Relaxed structures from a DFT study of interstitial H next to interstitial H in HfZrO4 (Pc)

They can include metastable forms and reference structures, such as a clean host or a free molecule. Learned potentials proposed many of the starting structures, and made any amorphous part.

A periodic cell (H2Hf24O96Zr24, charge -2), relaxed in DD-r2SCAN (20.5% exact exchange):
146
Lattice="-5.2573 -10.0683 5.0593 -5.2122 5.0342 -10.1186 5.2723 -5.0342 -10.1186" pbc="T T T"
Zr -0.108 -1.175 -17.702
O -1.341 -4.834 -16.414
O -1.365 0.187 -16.422
O -0.662 -2.171 -15.852
Hf -2.412 -6.19 -15.189
Hf -2.402 -1.178 -15.172
Hf 0.262 -3.852 -15.136
O -3.784 -5.203 -13.931
O -1.137 -4.835 -13.899
O -3.778 -0.201 -13.905
O -1.158 0.192 -13.915
O -1.913 -7.169 -13.362
O -1.86 -2.173 -13.356
O -4.531 -7.952 -13.267
O -4.503 -2.87 -13.343
O 0.848 -2.825 -13.303
Zr -2.752 -8.87 -12.655
Zr -5.406 -6.212 -12.702
Zr -0.11 -1.165 -12.653
Zr -2.741 1.176 -12.652
Zr -0.091 -6.198 -12.621
Zr -2.741 -3.865 -12.639
Zr 2.646 -3.747 -12.538
O -3.996 -10.239 -11.405
O -1.361 -9.859 -11.382
O -3.998 -5.235 -11.399
O -1.376 -4.847 -11.362
O -3.983 -0.198 -11.365
O -1.372 0.186 -11.37
O 1.229 -5.211 -11.346
O 3.813 -4.999 -11.303
O -3.334 2.207 -10.876
O -3.286 -7.907 -10.796
O -5.916 -7.199 -10.804
O -0.678 -7.222 -10.819
O -3.283 -2.864 -10.819
O -5.915 -2.195 -10.827
O -0.642 -2.174 -10.819
O 2.022 -2.97 -10.581
Hf -2.381 -11.247 -10.189
Hf -5.041 -8.885 -10.133
Hf 0.194 -8.943 -10.076
Hf -2.411 -6.219 -10.121
Hf 2.766 -6.247 -10.073
Hf -5.039 -3.881 -10.132
Hf 0.2 -3.873 -10.078
Hf -2.403 -1.177 -10.106
Hf -5.039 1.146 -10.107
O -1.64 -12.599 -8.853
O -3.775 -10.296 -8.879
O -3.796 -5.235 -8.868
O -6.408 -4.848 -8.863
O -1.184 -10.021 -8.812
O 1.407 -5.246 -8.818
O -1.194 -4.867 -8.843
O 4.03 -4.819 -8.827
O -3.769 -0.182 -8.84
O -6.376 0.178 -8.833
O -1.174 0.202 -8.841
O -4.53 -7.933 -8.306
O 0.7 -7.9 -8.293
O -7.159 -7.191 -8.308
O -1.898 -7.232 -8.312
O 3.329 -7.193 -8.268
O -4.512 -2.875 -8.32
O -7.082 -2.163 -8.307
O -1.906 -2.164 -8.316
O -4.53 2.177 -8.336
O 0.659 -2.897 -8.229
Zr -2.739 -8.93 -7.598
Zr 2.486 -8.916 -7.578
Zr -5.375 -6.225 -7.601
Zr -0.139 -6.222 -7.561
Zr -2.759 -3.855 -7.591
Zr -8 -3.839 -7.607
Zr 2.462 -3.843 -7.568
Zr -5.349 -1.175 -7.573
Zr -2.743 1.211 -7.58
Zr -0.144 -1.162 -7.543
Zr -0.288 -11.447 -7.37
H -0.647 -13.255 -6.908
H -2.159 -11.762 -6.934
O 1.248 -10.269 -6.355
O -4.011 -10.242 -6.316
O -1.342 -9.748 -6.265
O -9.27 -5.186 -6.328
O -4.013 -5.213 -6.333
O 1.236 -5.219 -6.298
O -6.627 -4.836 -6.336
O -1.401 -4.846 -6.307
O -4.017 -0.172 -6.284
O -1.438 0.178 -6.276
O -3.383 2.234 -5.867
O -3.326 -7.874 -5.802
O 1.916 -7.89 -5.755
O -5.958 -7.208 -5.798
O -8.61 -2.826 -5.795
O -3.338 -2.828 -5.794
O -5.965 -2.179 -5.773
O -0.716 -2.195 -5.756
O -0.677 -7.174 -5.718
O 1.913 -2.857 -5.725
O -0.524 -11.935 -5.197
Hf -5.061 -8.884 -5.069
Hf 0.188 -8.914 -5.064
Hf -7.706 -6.179 -5.098
Hf -2.434 -6.219 -5.051
Hf 0.175 -3.869 -5.051
Hf -5.055 -3.847 -5.081
Hf 0.128 -13.892 -5.047
Hf -2.44 -11.204 -5.028
Hf -2.436 -1.169 -5.004
O -3.855 -10.246 -3.79
O -1.247 -9.789 -3.755
O -9.09 -5.196 -3.838
O -3.816 -5.186 -3.83
O -1.191 -4.852 -3.786
O -6.464 -4.81 -3.831
O -3.755 -0.129 -3.76
O -1.112 0.068 -3.738
O -4.52 -7.859 -3.337
O -7.189 -7.18 -3.341
O -4.548 -2.845 -3.279
O -1.942 -7.169 -3.226
O 0.696 -2.897 -3.248
O -1.926 -2.217 -3.236
O -2.02 -12.15 -3.089
Zr -5.393 -6.186 -2.609
Zr -2.804 -8.881 -2.51
Zr -0.16 -6.226 -2.517
Zr -2.781 -3.876 -2.508
Zr -0.139 -1.231 -2.472
O -4.053 -5.23 -1.283
O -4.068 -10.217 -1.23
O -1.409 -9.874 -1.246
O -1.419 -4.873 -1.237
O -5.98 -7.254 -0.982
O -3.357 -7.869 -0.748
O -3.378 -2.863 -0.724
O -0.749 -2.245 -0.678
Hf -2.469 -11.216 -0.004
Hf -2.471 -6.231 0.028
Hf -5.165 -8.781 0.084
O -3.744 -5.117 1.198
O -3.806 -10.223 1.274
O -4.372 -7.739 1.665

A periodic cell (H2Hf24O96Zr24, charge +2), relaxed in r2SCAN:
146
Lattice="-5.2808 -10.1022 5.078 -5.2348 5.0511 -10.1561 5.2962 -5.0511 -10.1561" pbc="T T T"
Zr -0.152 -1.023 -17.741
O -1.369 -4.849 -16.485
O -1.342 0.208 -16.488
O -0.606 -2.19 -15.951
Hf -2.425 -6.232 -15.236
Hf 0.147 -3.912 -15.181
Hf -2.403 -1.183 -15.225
O -3.806 -5.257 -13.969
O -1.181 -4.884 -13.956
O -3.788 -0.191 -13.988
O -1.156 0.185 -13.966
O -4.545 -7.962 -13.402
O -1.904 -7.228 -13.414
O -4.537 -2.899 -13.419
O 0.721 -2.895 -13.396
O -1.896 -2.182 -13.428
Zr -2.754 -8.913 -12.703
Zr -0.113 -6.25 -12.676
Zr -5.389 -6.236 -12.693
Zr -2.76 -3.882 -12.691
Zr 2.515 -3.858 -12.666
Zr -0.108 -1.183 -12.682
Zr -2.734 1.175 -12.702
O -3.996 -0.22 -11.463
O -3.971 -10.308 -11.38
O -1.337 -9.864 -11.414
O -4.006 -5.249 -11.417
O 1.273 -5.248 -11.419
O -1.369 -4.863 -11.417
O 3.903 -4.873 -11.411
O -1.373 0.183 -11.411
O -3.305 -7.921 -10.856
O -3.321 -2.879 -10.87
O -5.947 -2.183 -10.864
O -0.685 -2.198 -10.864
O -5.946 -7.231 -10.845
O -0.671 -7.222 -10.848
O 1.948 -2.866 -10.85
O -3.327 2.157 -10.812
Hf -5.075 1.114 -10.281
Hf 0.238 -8.907 -10.162
Hf -2.427 -6.219 -10.152
Hf -5.067 -3.886 -10.165
Hf 0.203 -3.895 -10.168
Hf -2.42 -1.211 -10.18
Hf -2.372 -11.118 -10.106
Hf -5.045 -8.894 -10.119
Hf 2.846 -6.229 -10.149
O -3.797 -10.259 -8.857
O -1.165 -9.883 -8.882
O -3.823 -5.24 -8.893
O 1.442 -5.246 -8.894
O -6.456 -4.849 -8.887
O -1.19 -4.847 -8.891
O 4.043 -4.807 -8.894
O -3.818 -0.18 -8.944
O -6.404 0.238 -8.872
O -1.168 0.168 -8.896
O -1.921 -12.252 -8.336
O -4.555 -7.923 -8.316
O 0.726 -7.921 -8.337
O -7.19 -7.211 -8.328
O -1.921 -7.2 -8.325
O 3.387 -7.2 -8.307
O -4.551 -2.886 -8.347
O 0.702 -2.89 -8.339
O -7.184 -2.145 -8.326
O -1.931 -2.146 -8.321
O -4.608 2.122 -8.225
H -5.332 1.563 -7.898
Zr -2.68 1.077 -7.717
Zr -0.131 -11.291 -7.604
Zr -2.759 -8.885 -7.573
Zr 2.468 -8.909 -7.608
Zr -5.404 -6.217 -7.611
Zr -0.135 -6.217 -7.613
Zr -8.024 -3.871 -7.612
Zr -2.767 -3.872 -7.623
Zr 2.47 -3.849 -7.62
Zr -5.395 -1.217 -7.6
Zr -0.114 -1.205 -7.601
O -4.033 -0.118 -6.366
O -4.021 -10.29 -6.321
O 1.242 -10.29 -6.337
O -1.387 -9.915 -6.331
O -9.274 -5.25 -6.336
O -4.018 -5.235 -6.336
O 1.253 -5.235 -6.339
O -6.648 -4.854 -6.33
O -1.382 -4.846 -6.335
O -1.41 0.217 -6.325
O -0.703 -12.295 -5.784
O -3.342 -7.907 -5.765
O 1.938 -7.912 -5.779
O -5.981 -7.24 -5.778
O -0.705 -7.24 -5.787
O -8.6 -2.872 -5.774
O -3.357 -2.85 -5.795
O 1.921 -2.85 -5.786
O -5.965 -2.182 -5.78
O -0.699 -2.175 -5.77
O -3.237 2.16 -5.675
H -2.515 1.611 -5.329
Hf 0.19 -13.978 -5.092
Hf -2.447 -11.272 -5.07
Hf -5.071 -8.924 -5.081
Hf 0.182 -8.932 -5.078
Hf -7.713 -6.231 -5.085
Hf -2.44 -6.211 -5.08
Hf -5.086 -3.89 -5.073
Hf 0.196 -3.88 -5.07
Hf -2.449 -1.204 -5.064
O -3.833 -10.293 -3.804
O -1.2 -9.908 -3.811
O -9.14 -5.285 -3.799
O -3.843 -5.246 -3.816
O -6.486 -4.889 -3.808
O -1.203 -4.863 -3.814
O -3.834 -0.181 -3.825
O -1.209 0.217 -3.819
O -1.948 -7.217 -3.261
O -4.57 -2.896 -3.255
O -1.939 -2.161 -3.26
O -1.946 -12.25 -3.239
O -4.596 -7.945 -3.24
O -7.263 -7.242 -3.239
O 0.694 -2.9 -3.227
Zr -0.155 -6.262 -2.564
Zr -2.788 -3.879 -2.55
Zr -2.782 -8.925 -2.54
Zr -5.418 -6.242 -2.523
Zr -0.15 -1.176 -2.543
O -4.041 -10.281 -1.251
O -1.406 -9.911 -1.259
O -4.024 -5.247 -1.264
O -1.394 -4.865 -1.267
O -3.345 -7.901 -0.699
O -6 -7.224 -0.678
O -3.333 -2.864 -0.711
O -0.706 -2.195 -0.7
Hf -2.457 -11.273 0.003
Hf -5.056 -8.914 0.016
Hf -2.452 -6.229 0.006
O -3.849 -10.292 1.27
O -3.835 -5.234 1.264
O -4.57 -7.935 1.832

A periodic cell (H2Hf24O96Zr24), relaxed in r2SCAN:
146
Lattice="-5.2808 -10.1022 5.078 -5.2348 5.0511 -10.1561 5.2962 -5.0511 -10.1561" pbc="T T T"
Zr -0.061 -1.221 -17.729
O -1.369 -4.866 -16.489
O -1.37 0.183 -16.475
O -0.728 -2.212 -15.941
Hf -2.427 -6.228 -15.231
Hf 0.167 -3.884 -15.235
Hf -2.43 -1.171 -15.232
O -3.805 -5.239 -13.965
O -1.182 -4.851 -13.968
O -3.805 -0.196 -13.965
O -1.165 0.183 -13.962
O 0.742 -2.883 -13.466
O -4.534 -7.924 -13.418
O -1.906 -7.207 -13.415
O -4.541 -2.888 -13.411
O -1.904 -2.167 -13.407
Zr -2.761 -8.901 -12.692
Zr -5.386 -6.225 -12.697
Zr -0.118 -6.238 -12.687
Zr -2.757 -3.868 -12.687
Zr 2.508 -3.875 -12.679
Zr -0.115 -1.185 -12.695
Zr -2.743 1.175 -12.7
O -4.032 -10.207 -11.408
O -1.387 -9.913 -11.412
O -4.013 -5.234 -11.411
O 1.257 -5.23 -11.399
O -1.374 -4.862 -11.413
O 3.886 -4.86 -11.393
O -4.001 -0.201 -11.418
O -1.371 0.186 -11.414
O -3.321 -7.886 -10.856
O -5.958 -7.234 -10.879
O -0.687 -7.239 -10.851
O -3.32 -2.864 -10.857
O 1.933 -2.852 -10.884
O -5.957 -2.191 -10.859
O -0.687 -2.195 -10.875
O -3.331 2.199 -10.902
Hf -2.441 -11.216 -10.16
Hf 0.211 -8.919 -10.152
Hf -2.426 -6.217 -10.15
Hf -5.063 -3.875 -10.151
Hf -2.424 -1.179 -10.161
Hf -5.068 1.155 -10.175
Hf -5.078 -8.902 -10.146
Hf 2.846 -6.227 -10.135
Hf 0.206 -3.876 -10.146
O -3.822 -10.279 -8.888
O -1.185 -9.884 -8.892
O -3.807 -5.233 -8.885
O 1.462 -5.234 -8.88
O -6.432 -4.862 -8.883
O -1.175 -4.856 -8.883
O 4.113 -4.885 -8.864
O -3.816 -0.201 -8.889
O -6.444 0.183 -8.887
O -1.181 0.183 -8.894
O -4.559 2.168 -8.428
O -1.936 -12.199 -8.26
O -4.549 -7.926 -8.33
O 0.715 -7.929 -8.338
O -7.172 -7.228 -8.349
O -1.924 -7.205 -8.322
O 3.354 -7.222 -8.324
O -4.554 -2.881 -8.329
O 0.718 -2.878 -8.338
O -7.18 -2.163 -8.329
O -1.919 -2.17 -8.344
Zr -0.143 -11.284 -7.612
Zr -2.766 -8.911 -7.607
Zr 2.493 -8.914 -7.612
Zr -5.395 -6.229 -7.608
Zr -0.136 -6.233 -7.61
Zr -8.026 -3.864 -7.605
Zr -2.766 -3.866 -7.613
Zr 2.513 -3.872 -7.605
Zr -5.395 -1.183 -7.604
Zr -0.14 -1.184 -7.615
Zr -2.783 1.193 -7.645
O -4.026 -10.286 -6.337
O 1.239 -10.291 -6.329
O -1.388 -9.902 -6.329
O -9.287 -5.236 -6.321
O -4.024 -5.232 -6.328
O 1.235 -5.239 -6.333
O -6.656 -4.861 -6.328
O -1.397 -4.86 -6.333
O -4.022 -0.131 -6.315
O -1.405 0.196 -6.328
O -3.505 2.414 -6.034
O -0.696 -12.289 -5.769
O -3.339 -7.911 -5.778
O 1.912 -7.91 -5.787
O -5.969 -7.243 -5.794
O -0.707 -7.238 -5.783
O -8.601 -2.864 -5.779
O 1.929 -2.861 -5.786
O -3.347 -2.847 -5.786
O -5.966 -2.185 -5.777
O -0.713 -2.201 -5.801
Hf 0.182 -13.984 -5.062
Hf -2.442 -11.277 -5.085
Hf -5.08 -8.928 -5.077
Hf 0.185 -8.928 -5.078
Hf -7.71 -6.228 -5.078
Hf -2.445 -6.224 -5.075
Hf -5.085 -3.88 -5.065
Hf 0.185 -3.881 -5.082
Hf -2.437 -1.2 -5.055
H -2.794 1.547 -4.804
H -2.227 1.159 -4.525
O -3.829 -10.294 -3.814
O -1.203 -9.911 -3.809
O -3.835 -5.255 -3.806
O -9.078 -5.243 -3.796
O -6.462 -4.866 -3.804
O -1.197 -4.871 -3.812
O -3.871 -0.271 -3.771
O -1.089 0.09 -3.766
O -1.933 -12.275 -3.269
O -7.18 -7.233 -3.295
O -1.939 -7.223 -3.257
O 0.708 -2.897 -3.279
O -1.932 -2.203 -3.262
O -4.573 -7.943 -3.247
O -4.585 -2.915 -3.235
Zr -2.782 -8.925 -2.542
Zr -5.422 -6.244 -2.529
Zr -0.154 -6.241 -2.538
Zr -2.792 -3.878 -2.531
Zr -0.113 -1.226 -2.496
O -4.038 -10.3 -1.255
O -1.409 -9.907 -1.255
O -1.415 -4.875 -1.258
O -4.052 -5.252 -1.246
O -3.358 -7.911 -0.707
O -6.033 -7.263 -0.68
O -3.349 -2.861 -0.701
O -0.734 -2.21 -0.713
Hf -2.455 -11.277 0.002
Hf -5.058 -8.939 0.008
Hf -2.461 -6.226 0.01
O -3.8 -10.285 1.276
O -3.846 -5.236 1.272
O -4.581 -7.933 1.817

A periodic cell (H2Hf24O96Zr24, charge -2), relaxed in r2SCAN:
146
Lattice="-5.2808 -10.1022 5.078 -5.2348 5.0511 -10.1561 5.2962 -5.0511 -10.1561" pbc="T T T"
Zr -0.107 -1.179 -17.77
O -1.35 -4.849 -16.471
O -1.374 0.188 -16.479
O -0.664 -2.182 -15.907
Hf -2.421 -6.212 -15.249
Hf 0.265 -3.865 -15.193
Hf -2.41 -1.182 -15.23
O -3.796 -5.223 -13.984
O -3.789 -0.205 -13.956
O -1.157 0.195 -13.966
O -1.136 -4.849 -13.95
O -1.925 -7.19 -13.412
O -4.526 -2.882 -13.393
O 0.847 -2.838 -13.351
O -1.872 -2.178 -13.405
O -4.552 -7.981 -13.316
Zr -5.428 -6.233 -12.752
Zr -2.762 -8.899 -12.706
Zr -0.088 -6.218 -12.67
Zr -2.751 -3.878 -12.689
Zr -0.11 -1.169 -12.702
Zr -2.751 1.18 -12.702
Zr 2.657 -3.755 -12.582
O -4.017 -10.273 -11.445
O -1.368 -9.89 -11.423
O -4.019 -5.254 -11.44
O 1.232 -5.229 -11.383
O -1.385 -4.863 -11.401
O -4.002 -0.2 -11.404
O -1.38 0.188 -11.408
O 3.828 -5.015 -11.341
O -0.68 -7.25 -10.856
O -3.297 -2.871 -10.857
O -5.94 -2.205 -10.865
O -0.646 -2.185 -10.857
O -3.348 2.217 -10.914
O -3.3 -7.931 -10.834
O -5.942 -7.227 -10.842
O 2.029 -2.976 -10.616
Hf -2.391 -11.283 -10.231
Hf -5.062 -8.915 -10.174
Hf -2.419 -6.241 -10.161
Hf -5.059 -3.894 -10.173
Hf 0.196 -8.975 -10.116
Hf 2.778 -6.271 -10.112
Hf 0.201 -3.886 -10.116
Hf -2.412 -1.181 -10.146
Hf -5.059 1.15 -10.147
O -1.655 -12.637 -8.887
O -3.786 -10.336 -8.912
O -3.807 -5.255 -8.901
O -6.43 -4.862 -8.896
O -1.194 -4.881 -8.875
O 4.053 -4.832 -8.858
O -3.781 -0.184 -8.872
O -6.399 0.183 -8.866
O -1.174 0.205 -8.873
O -1.185 -10.053 -8.845
O 1.418 -5.266 -8.85
O -4.537 -2.887 -8.352
O -4.554 2.183 -8.368
O -4.552 -7.962 -8.338
O 0.698 -7.931 -8.324
O -1.91 -7.255 -8.343
O -7.192 -7.214 -8.34
O 3.339 -7.216 -8.298
O 0.659 -2.908 -8.26
O -7.12 -2.166 -8.339
O -1.918 -2.169 -8.347
Zr -2.749 -8.961 -7.63
Zr 2.499 -8.948 -7.609
Zr -5.396 -6.247 -7.632
Zr -0.138 -6.244 -7.591
Zr -8.033 -3.853 -7.639
Zr -2.77 -3.868 -7.622
Zr 2.474 -3.856 -7.598
Zr -5.371 -1.179 -7.604
Zr -0.143 -1.165 -7.572
Zr -2.754 1.216 -7.611
Zr -0.292 -11.487 -7.398
H -2.17 -11.803 -6.955
H -0.659 -13.298 -6.93
O 1.251 -10.304 -6.378
O -4.034 -5.231 -6.354
O -6.659 -4.853 -6.357
O -4.031 -10.277 -6.336
O -1.35 -9.779 -6.285
O -9.314 -5.202 -6.349
O 1.238 -5.236 -6.318
O -1.41 -4.862 -6.327
O -4.039 -0.173 -6.304
O -1.449 0.18 -6.296
O -3.397 2.244 -5.888
O -3.34 -7.898 -5.821
O 1.924 -7.913 -5.775
O -5.984 -7.235 -5.817
O -8.648 -2.833 -5.815
O -3.352 -2.834 -5.813
O -5.993 -2.19 -5.793
O -0.718 -2.204 -5.774
O -0.679 -7.2 -5.736
O 1.921 -2.863 -5.744
O -0.527 -11.978 -5.212
Hf 0.13 -13.941 -5.067
Hf -5.082 -8.914 -5.09
Hf 0.192 -8.944 -5.086
Hf -7.739 -6.2 -5.121
Hf -2.443 -6.24 -5.073
Hf -5.075 -3.86 -5.103
Hf 0.177 -3.881 -5.073
Hf -2.449 -11.24 -5.048
Hf -2.447 -1.172 -5.024
O -9.127 -5.215 -3.853
O -3.868 -10.283 -3.803
O -1.249 -9.818 -3.769
O -3.828 -5.205 -3.845
O -1.191 -4.865 -3.8
O -6.489 -4.823 -3.846
O -3.766 -0.131 -3.772
O -1.11 0.071 -3.753
O -7.225 -7.2 -3.353
O -4.545 -7.888 -3.349
O -4.572 -2.857 -3.292
O 0.696 -2.909 -3.26
O -1.954 -7.189 -3.238
O -1.939 -2.221 -3.247
O -2.031 -12.189 -3.1
Zr -5.416 -6.205 -2.623
Zr -2.815 -8.91 -2.522
Zr -0.158 -6.247 -2.53
Zr -2.791 -3.889 -2.521
Zr -0.137 -1.236 -2.484
O -4.074 -5.248 -1.286
O -4.091 -10.249 -1.231
O -1.418 -9.907 -1.248
O -1.427 -4.888 -1.238
O -6.003 -7.279 -0.984
O -3.369 -7.893 -0.747
O -3.393 -2.871 -0.725
O -0.752 -2.254 -0.677
Hf -2.478 -11.255 -0.006
Hf -2.478 -6.251 0.023
Hf -5.184 -8.811 0.079
O -3.758 -5.139 1.201
O -3.816 -10.264 1.279
O -4.4 -7.774 1.674
